Relaxed structures: Fm-3m Pd(111) on F-43m CdSe(110)

16 cells of Pd(111) on 4 of CdSe(110), with [21-3] along [1-1-2]; the film is strained by +2.9% and −2.5% in the plane and +0.1% along its normal. The learned potential PET-MAD placed the film on the substrate, for up to three pairs of terminations. DFT then relaxed up to 6 Å on each side of the interface, with the rest of the substrate held and the rest of the film rigid, and the same atoms of each slab alone.

The interface (Cd44Pd96Se44), relaxed in r2SCAN+rVV10:
184
Lattice="4.3211 6.1109 0 -12.9632 6.1109 0 0 0 50.4" pbc="T T F"
Se -2.155 1.693 7.676
Se -10.797 7.804 7.676
Se -6.476 7.804 7.676
Se -2.155 7.804 7.676
Cd 0.005 0.479 8.408
Cd -8.637 6.59 8.408
Cd -4.316 6.59 8.408
Cd 0.005 6.59 8.408
Cd -6.477 3.071 9.901
Cd -2.156 3.071 9.901
Cd 2.165 3.071 9.901
Cd -6.477 9.182 9.901
Se -8.639 4.598 10.071
Se -4.318 4.598 10.071
Se 0.003 4.598 10.071
Se -8.639 10.708 10.071
Se -2.156 1.574 12.138
Se -10.798 7.685 12.138
Se -6.477 7.685 12.138
Se -2.156 7.685 12.138
Cd 0.005 0.041 12.227
Cd -8.637 6.152 12.227
Cd -4.316 6.152 12.227
Cd 0.005 6.152 12.227
Cd -6.482 3.055 14.333
Cd -2.16 3.055 14.333
Cd 2.16 3.055 14.333
Se -8.642 4.583 14.333
Se -4.321 4.583 14.333
Se 0 4.583 14.333
Cd -6.482 9.166 14.333
Se -8.642 10.694 14.333
Cd 0 0 16.493
Se -2.16 1.528 16.493
Cd -8.642 6.111 16.493
Cd -4.321 6.111 16.493
Cd 0 6.111 16.493
Se -10.803 7.639 16.493
Se -6.482 7.639 16.493
Se -2.16 7.639 16.493
Cd -6.482 3.055 18.654
Cd -2.16 3.055 18.654
Cd 2.16 3.055 18.654
Se -8.642 4.583 18.654
Se -4.321 4.583 18.654
Se 0 4.583 18.654
Cd -6.482 9.166 18.654
Se -8.642 10.694 18.654
Cd 0 0 20.814
Se -2.16 1.528 20.814
Cd -8.642 6.111 20.814
Cd -4.321 6.111 20.814
Cd 0 6.111 20.814
Se -10.803 7.639 20.814
Se -6.482 7.639 20.814
Se -2.16 7.639 20.814
Cd -6.482 3.055 22.975
Cd -2.16 3.055 22.975
Cd 2.16 3.055 22.975
Se -8.642 4.583 22.975
Se -4.321 4.583 22.975
Se 0 4.583 22.975
Cd -6.482 9.166 22.975
Se -8.642 10.694 22.975
Cd -8.658 6.323 24.964
Cd -0.008 0.07 25.067
Se -2.195 1.538 25.134
Cd -4.308 6.212 25.05
Cd 0.049 6.044 25.157
Se -2.081 7.631 25.15
Se -10.854 7.716 25.202
Se -6.441 7.753 25.197
Se -8.529 4.754 27.075
Se -8.855 10.614 27.098
Cd -6.403 3.184 27.166
Se 0.093 4.387 27.208
Se -4.243 4.706 27.215
Cd -6.459 9.527 27.205
Cd -2.176 3.044 27.296
Cd -10.776 8.838 27.733
Cd -0.371 5.541 29.45
Cd 3.846 5.675 29.395
Cd -7.925 5.86 29.351
Cd -3.667 5.855 29.48
Se -10.788 6.891 29.526
Se -2.436 1.695 29.617
Se -6.882 8.625 29.701
Se -2.583 8.753 29.771
Pd -0.839 1.345 31.526
Pd -2.761 3.314 31.46
Pd -7.388 4.322 31.512
Pd -6.589 6.996 31.474
Pd -3.946 7.715 31.533
Pd -11.171 8.268 31.497
Pd -8.51 8.975 31.504
Pd -0.091 3.98 31.612
Pd 2.575 4.752 31.574
Pd -1.969 5.91 31.562
Pd -9.298 6.303 31.58
Pd 0.75 6.659 31.564
Pd -1.072 8.542 31.617
Pd -5.739 9.737 31.553
Pd -7.642 11.601 31.609
Pd -4.764 5.06 31.699
Pd -7.684 5.931 33.743
Pd 0.676 0.992 33.796
Pd -3.905 2.152 33.809
Pd -1.217 2.89 33.833
Pd 1.494 3.635 33.804
Pd -3.084 4.784 33.793
Pd -10.38 5.179 33.837
Pd -0.363 5.592 33.803
Pd 2.315 6.334 33.827
Pd -4.991 6.722 33.808
Pd -2.308 7.458 33.833
Pd -9.575 7.871 33.806
Pd -6.885 8.614 33.803
Pd -4.192 9.373 33.822
Pd -8.766 10.529 33.814
Pd -5.841 4.008 33.888
Pd 0.374 2.578 36.049
Pd -1.512 4.501 36.036
Pd -8.797 4.878 36.04
Pd -6.121 5.641 36.039
Pd 3.893 6.016 36.048
Pd -3.421 6.389 36.05
Pd -10.704 6.782 36.044
Pd -0.704 7.16 36.044
Pd -8.004 7.538 36.033
Pd -9.888 9.453 36.041
Pd -2.33 1.815 36.053
Pd -4.212 3.731 36.058
Pd 1.191 5.249 36.053
Pd -5.308 8.305 36.054
Pd -2.612 9.054 36.075
Pd -7.187 10.212 36.051
Pd -0.75 1.488 38.278
Pd -5.341 2.633 38.278
Pd -2.64 3.397 38.278
Pd 0.06 4.161 38.278
Pd -7.231 4.543 38.278
Pd 2.761 4.925 38.278
Pd -4.531 5.307 38.278
Pd -11.822 5.689 38.278
Pd -1.83 6.071 38.278
Pd -9.122 6.453 38.278
Pd 0.871 6.835 38.278
Pd -6.421 7.216 38.278
Pd -3.72 7.98 38.278
Pd -11.012 8.362 38.278
Pd -8.312 9.126 38.278
Pd -5.611 9.89 38.278
Pd -3.769 2.304 40.493
Pd -1.069 3.067 40.493
Pd 1.632 3.831 40.493
Pd -5.66 4.213 40.493
Pd -2.959 4.977 40.493
Pd -10.251 5.359 40.493
Pd -0.259 5.741 40.493
Pd -7.55 6.123 40.493
Pd 2.442 6.505 40.493
Pd -4.85 6.887 40.493
Pd -12.141 7.269 40.493
Pd -2.149 7.651 40.493
Pd -9.441 8.033 40.493
Pd -6.74 8.796 40.493
Pd -4.039 9.56 40.493
Pd -8.631 10.706 40.493
Pd -2.197 1.977 42.743
Pd 0.504 2.741 42.743
Pd -4.087 3.887 42.743
Pd -1.387 4.651 42.743
Pd -8.678 5.032 42.743
Pd 1.314 5.414 42.743
Pd -5.978 5.796 42.743
Pd 4.015 6.178 42.743
Pd -3.277 6.56 42.743
Pd -10.569 6.942 42.743
Pd -0.576 7.324 42.743
Pd -7.868 7.706 42.743
Pd -5.168 8.47 42.743
Pd -2.467 9.234 42.743
Pd -9.759 9.616 42.743
Pd -7.058 10.38 42.743

The strained slab of Fm-3m Pd(111) alone (Pd96), relaxed in r2SCAN+rVV10:
96
Lattice="4.3211 6.1109 0 -12.9632 6.1109 0 0 0 25.6" pbc="T T F"
Pd -0.893 1.313 7.222
Pd -2.785 3.223 7.224
Pd -0.084 3.986 7.223
Pd -7.374 4.372 7.223
Pd 2.619 4.755 7.221
Pd -4.674 5.136 7.221
Pd -1.974 5.896 7.222
Pd -9.263 6.282 7.221
Pd 0.724 6.661 7.225
Pd -6.563 7.046 7.223
Pd -3.863 7.809 7.223
Pd -11.153 8.192 7.221
Pd -1.164 8.572 7.223
Pd -8.454 8.955 7.222
Pd -5.754 9.719 7.223
Pd -7.642 11.629 7.223
Pd 0.681 0.996 9.473
Pd -3.911 2.14 9.475
Pd -1.21 2.904 9.473
Pd 1.491 3.669 9.472
Pd -5.8 4.05 9.472
Pd -3.1 4.814 9.473
Pd -10.391 5.198 9.472
Pd -0.399 5.576 9.473
Pd -7.691 5.96 9.473
Pd 2.301 6.342 9.472
Pd -4.99 6.723 9.473
Pd -2.289 7.487 9.473
Pd -9.581 7.871 9.472
Pd -6.88 8.634 9.473
Pd -4.18 9.397 9.473
Pd -8.771 10.544 9.472
Pd -2.339 1.814 11.693
Pd 0.362 2.579 11.692
Pd -4.23 3.724 11.693
Pd -1.529 4.487 11.692
Pd -8.821 4.869 11.692
Pd 1.172 5.252 11.692
Pd -6.12 5.634 11.692
Pd 3.872 6.015 11.692
Pd -3.419 6.397 11.692
Pd -10.711 6.78 11.692
Pd -0.719 7.16 11.693
Pd -8.011 7.543 11.692
Pd -5.31 8.307 11.693
Pd -2.608 9.071 11.692
Pd -9.901 9.453 11.692
Pd -7.2 10.217 11.692
Pd -0.77 1.482 13.914
Pd -5.361 2.628 13.914
Pd -2.66 3.392 13.914
Pd 0.041 4.155 13.914
Pd -7.251 4.537 13.914
Pd 2.741 4.919 13.914
Pd -4.551 5.301 13.914
Pd -11.842 5.683 13.914
Pd -1.85 6.065 13.914
Pd -9.142 6.447 13.914
Pd 0.851 6.829 13.914
Pd -6.441 7.211 13.914
Pd -3.74 7.975 13.914
Pd -11.032 8.357 13.914
Pd -8.332 9.121 13.914
Pd -5.631 9.884 13.914
Pd 0.802 1.152 16.129
Pd -3.789 2.298 16.129
Pd -1.089 3.062 16.129
Pd 1.612 3.826 16.129
Pd -5.68 4.208 16.129
Pd -2.979 4.971 16.129
Pd -10.271 5.353 16.129
Pd -0.279 5.735 16.129
Pd -7.57 6.117 16.129
Pd 2.422 6.499 16.129
Pd -4.87 6.881 16.129
Pd -2.169 7.645 16.129
Pd -9.461 8.027 16.129
Pd -6.76 8.791 16.129
Pd -4.059 9.555 16.129
Pd -8.651 10.7 16.129
Pd -2.217 1.971 18.379
Pd 0.484 2.735 18.379
Pd -4.107 3.881 18.379
Pd -1.407 4.645 18.379
Pd -8.698 5.027 18.379
Pd 1.294 5.409 18.379
Pd -5.998 5.791 18.379
Pd 3.995 6.173 18.379
Pd -3.297 6.555 18.379
Pd -10.589 6.936 18.379
Pd -0.596 7.318 18.379
Pd -7.888 7.7 18.379
Pd -5.187 8.464 18.379
Pd -2.487 9.228 18.379
Pd -9.779 9.61 18.379
Pd -7.078 10.374 18.379
